Relaxed surfaces of SnO2 (P21/c)

Miller indices refer to the conventional cell with roughly a = 10.8 Å, b = 4.7 Å, c = 5.7 Å, beta = 101.9°. A slab's termination, or an adsorbate's site, needn't be the most stable one. Unless it was free, the lattice is the bulk crystal's, which may come from another functional.

A (11-1) slab (48 O and 24 Sn atoms), relaxed in r2SCAN+rVV10:
72
Lattice="7.4247 0 0 2.7272 10.7855 0 0 0 25.07" pbc="T T F"
O 5.948 8.852 7.169
O 4.52 0.98 7.61
O 2.282 5.704 7.799
O 3.231 8.337 8.014
O 5.912 3.753 8.227
Sn 8.753 7.328 8.295
Sn 5.092 7.499 8.298
O 6.911 6.501 8.428
Sn 6.47 10.233 8.545
O 1.819 0.321 8.566
O 8.37 9.285 8.556
Sn 2.784 10.122 8.865
O 6.969 1.276 9.085
Sn 5.053 2.2 9.081
O 3.132 3.075 9.118
Sn 1.346 2.17 9.345
O 4.575 5.931 9.457
Sn 6.422 4.92 9.749
Sn 2.749 5.03 9.661
O 8.298 4.092 9.789
O 5.587 8.724 9.823
O 4.318 0.575 10.24
O 1.855 6.878 10.193
O 5.62 3.342 10.827
O 2.916 9.662 10.8
O 1.533 1.632 11.254
O 6.685 6.228 11.368
O 2.986 4.526 11.652
Sn 5.828 8.086 11.733
O 7.705 8.977 11.676
Sn 2.063 8.071 11.814
O 3.987 7.268 11.991
Sn 4.482 0.122 12.244
O 6.366 0.976 12.306
O 5.344 9.997 12.335
Sn 0.761 0.063 12.388
Sn 2.143 2.957 12.682
O 7.712 3.809 12.735
O 3.963 2.045 12.764
Sn 5.847 2.899 12.826
O 9.069 6.539 13.079
Sn 3.569 5.735 13.256
Sn 7.228 5.72 13.337
O 5.351 4.829 13.394
O 2.646 9.28 13.418
O 6.371 7.578 13.702
O 1.371 1.389 13.816
O 7.435 10.464 14.243
O 2.715 4.144 14.27
O 6.011 2.446 14.83
O 3.776 6.928 14.876
O 7.469 5.082 15.247
Sn 6.634 8.886 15.321
O 4.758 9.714 15.281
Sn 2.882 8.776 15.409
O 8.481 7.875 15.613
Sn 1.557 0.851 15.724
Sn 5.275 0.821 15.989
O 3.36 1.745 15.985
O 9.924 10.731 15.952
Sn 2.847 3.684 16.205
O 1.085 2.699 16.504
Sn 6.586 3.573 16.525
O 4.685 4.521 16.514
O 6.145 7.305 16.642
Sn 7.964 6.307 16.771
Sn 4.303 6.478 16.775
O 7.144 10.053 16.843
O 2.4 5.469 17.056
O 3.349 8.102 17.271
O 5.809 2.041 17.46
O 7.108 4.954 17.901

A (21-1) slab (64 O and 32 Sn atoms), relaxed in r2SCAN+rVV10:
96
Lattice="7.4247 0 0 -0.2592 12.0777 0 0 0 27.01" pbc="T T F"
O 5.98 4.396 7.122
O 4.491 1.559 7.343
O 3.037 10.751 7.714
O 4.599 6.839 7.78
O 1.863 7.874 7.954
O 3.128 4.121 8.204
Sn 6.311 5.968 8.294
Sn 5.045 3.148 8.353
O 0.868 5.285 8.382
Sn 2.814 6.211 8.366
O 1.842 1.265 8.502
Sn 3.743 0.331 8.701
O 6.98 2.289 8.688
Sn 1.336 3.294 8.695
O 0.244 10.415 8.681
Sn 0.108 0.342 9.015
Sn 2.152 9.539 8.993
O 5.422 11.546 9.016
O 6.751 7.74 9.329
Sn 5.833 9.571 9.253
O 5.642 4.715 9.738
O 4.037 8.876 9.755
O 4.312 1.954 9.959
O 2.561 11.25 10.268
O 2.988 6.175 10.378
O 1.509 3.375 10.686
O 1.676 8.587 10.865
O 0.196 0.496 11.003
O 6.392 9.682 11.195
Sn -0.115 7.827 11.419
O 0.29 5.821 11.49
Sn 3.551 7.86 11.497
Sn 5.823 4.964 11.724
O 5.394 7 11.7
Sn 2.152 4.997 11.833
O 6.344 2.964 11.888
O 4.969 0.077 12.026
Sn 4.472 2.09 11.985
O 3.973 4.091 12.01
Sn 0.762 2.118 12.171
O 2.611 1.241 12.32
Sn 2.816 11.295 12.27
Sn 6.502 11.326 12.408
O 3.776 9.506 12.655
O 2.719 6.638 12.938
O 0.993 10.631 12.891
O 1.36 3.742 13.251
O 0.031 7.966 13.441
O 7.311 0.893 13.569
O 5.983 5.117 13.759
O 4.623 2.221 14.072
O 6.09 10.305 14.119
O 3.307 11.43 14.355
Sn 0.581 9.611 14.602
O 4.731 7.618 14.69
Sn 4.267 9.642 14.74
Sn 6.58 6.741 14.839
O 3.369 4.768 15
Sn 2.871 6.769 15.025
O 2.373 8.782 14.984
O 0.998 5.895 15.122
Sn 5.19 3.862 15.177
O 1.949 1.859 15.31
Sn 1.519 3.895 15.286
Sn 3.792 0.999 15.513
O 7.052 3.038 15.52
Sn 0.033 1.032 15.591
O 0.691 11.254 15.815
O 7.146 8.363 16.007
O 5.666 0.272 16.145
O 5.833 5.484 16.324
O 4.354 2.684 16.632
O 4.522 9.686 16.742
O 3.03 6.905 17.051
O 1.7 4.144 17.272
O 3.046 12.061 17.255
O 0.591 1.119 17.681
Sn 1.25 11.366 17.757
Sn 7.234 8.517 17.995
O 1.661 9.391 17.994
Sn 4.931 11.398 18.017
Sn 6.006 5.565 18.315
O 0.362 6.57 18.322
Sn 3.599 8.528 18.309
O 6.839 10.522 18.329
O 5.5 7.594 18.508
Sn 4.528 2.648 18.644
O 6.474 3.574 18.628
Sn 1.031 2.891 18.716
Sn 2.297 5.711 18.657
O 4.214 4.738 18.806
O 5.479 0.985 19.056
O 2.744 2.02 19.23
O 4.046 10.186 19.296
O 2.852 7.3 19.667
O 1.362 4.463 19.888

A (10-2) slab (64 O and 32 Sn atoms), relaxed in r2SCAN+rVV10:
96
Lattice="4.7088 0 0 0 21.1427 0 0 0 24.7456" pbc="T T F"
O 1.358 2.982 7.025
O 0.997 13.553 7.025
O 3.577 5.086 7.172
O 2.869 10.324 7.19
O 3.486 15.657 7.172
O 4.194 20.895 7.19
O 0.972 8.08 7.364
O 1.383 18.651 7.364
Sn 0.329 1.46 7.612
Sn 2.026 12.031 7.612
Sn 4.629 6.554 7.904
Sn 2.434 17.126 7.904
Sn 2.464 3.962 8.424
Sn 4.599 14.534 8.424
O 3.576 2.25 8.718
Sn 2.105 9.149 8.697
O 3.487 12.821 8.718
Sn 0.249 19.72 8.697
O 1.375 0.328 8.876
O 0.979 10.899 8.876
O 1.243 5.521 8.985
O 3.29 7.477 9.042
O 1.112 16.093 8.985
O 3.773 18.049 9.042
O 1.403 2.923 9.975
O 0.952 13.495 9.975
O 3.488 4.782 10.094
O 3.576 15.354 10.094
Sn 2.572 1.204 10.236
O 3.445 9.981 10.162
Sn 4.492 11.775 10.236
O 3.619 20.553 10.162
O 1.148 8.181 10.317
O 1.207 18.752 10.317
Sn 2.284 6.45 10.545
Sn 0.07 17.021 10.545
Sn 0.098 3.783 11.308
Sn 2.257 14.355 11.308
O 3.863 1.992 11.559
O 3.201 12.563 11.559
O 1.564 0.229 11.723
Sn 4.497 9.005 11.654
O 0.79 10.8 11.723
Sn 2.567 19.576 11.654
O 1.069 5.497 11.825
O 1.285 16.068 11.825
O 3.514 7.226 11.91
O 3.55 17.798 11.91
O 1.195 2.81 12.835
O 1.159 13.381 12.835
O 3.64 4.539 12.921
O 3.423 15.111 12.921
O 3.145 9.807 13.023
O 3.919 20.379 13.023
Sn 0.212 1.031 13.091
Sn 2.142 11.603 13.091
O 0.846 8.044 13.187
O 1.508 18.616 13.187
Sn 4.611 6.253 13.438
Sn 2.452 16.824 13.438
Sn 2.425 3.587 14.201
Sn 4.639 14.158 14.201
O 3.561 1.855 14.428
O 3.502 12.427 14.428
Sn 2.137 8.832 14.51
Sn 0.217 19.403 14.51
O 1.264 0.055 14.584
O 1.09 10.626 14.584
O 1.221 5.254 14.652
O 1.133 15.825 14.652
O 3.306 7.113 14.77
O 3.757 17.684 14.77
O 1.418 2.559 15.704
O 0.936 13.13 15.704
O 3.466 4.515 15.761
O 3.597 15.086 15.761
O 3.334 9.709 15.869
O 3.73 20.28 15.869
Sn 2.604 0.887 16.048
O 1.133 7.786 16.027
Sn 4.46 11.459 16.048
O 1.222 18.357 16.027
Sn 2.245 6.074 16.321
Sn 0.109 16.645 16.321
Sn 0.08 3.482 16.841
Sn 2.275 14.053 16.841
Sn 4.38 8.576 17.134
Sn 2.683 19.148 17.134
O 3.737 1.957 17.381
O 3.326 12.528 17.381
O 1.131 4.95 17.573
O 0.515 10.284 17.556
O 1.223 15.521 17.573
O 1.84 20.855 17.556
O 3.351 7.054 17.72
O 3.712 17.625 17.72

A (20-1) slab (48 O and 24 Sn atoms), relaxed in r2SCAN+rVV10:
72
Lattice="4.7088 0 0 0 14.0434 0 0 0 27.4429" pbc="T T F"
O 4.075 10.972 6.959
O 3.958 0.149 7.319
O 3.94 3.246 7.704
O 1.211 7.895 7.983
Sn 0.121 9.458 7.978
Sn 4.612 12.526 8.157
O 3.385 6.219 8.413
Sn 4.628 1.577 8.553
O 1.139 10.982 8.816
Sn 4.519 4.704 8.91
O 1.081 13.964 9.123
O 3.368 9.165 9.286
O 1.12 3.046 9.432
Sn 2.323 7.356 9.654
O 3.369 12.287 9.723
O 3.351 1.369 10.124
O 1.043 5.808 10.173
Sn 2.354 10.584 10.388
O 3.579 4.332 10.683
Sn 2.318 13.734 10.749
O 1.301 8.867 10.81
Sn 2.265 2.855 11.081
O 3.589 7.208 11.356
O 1.353 12.051 11.41
O 1.227 1.157 11.69
O 3.723 10.395 11.849
Sn 4.66 5.517 11.971
O 3.673 13.513 12.288
O 1.195 3.966 12.432
Sn 4.675 8.661 12.38
O 3.376 2.485 12.829
Sn 0.002 11.839 12.944
O 0.974 6.979 12.99
Sn 4.664 0.973 13.262
O 3.385 5.288 13.538
O 0.984 10.118 13.492
O 1.031 13.328 13.905
O 3.339 8.498 13.95
Sn 2.309 3.6 14.181
Sn 2.356 6.776 14.499
O 3.328 11.637 14.453
O 1.022 2.087 14.614
O 3.55 0.606 15.011
Sn 2.32 9.955 15.063
O 1.319 5.103 15.155
Sn 2.305 13.099 15.472
O 1.369 8.221 15.594
O 3.581 3.416 15.753
O 3.707 6.564 16.033
O 1.234 11.408 16.087
Sn 4.619 1.718 16.362
O 3.655 9.749 16.632
Sn 4.673 4.882 16.694
O 1.225 0.24 16.76
Sn 0 8.032 17.055
O 0.997 3.203 17.319
O 3.397 12.808 17.27
O 1.015 6.329 17.72
Sn 4.677 11.26 17.788
O 3.475 1.526 18.011
O 1.013 9.451 18.157
O 3.436 4.652 18.32
Sn 2.164 13.911 18.533
O 3.493 7.633 18.627
Sn 2.274 2.995 18.89
O 1.031 12.397 19.03
Sn 2.257 6.089 19.286
Sn 2.475 9.158 19.465
O 3.565 10.721 19.46
O 1.585 1.326 19.739
O 1.604 4.423 20.124
O 1.721 7.643 20.484
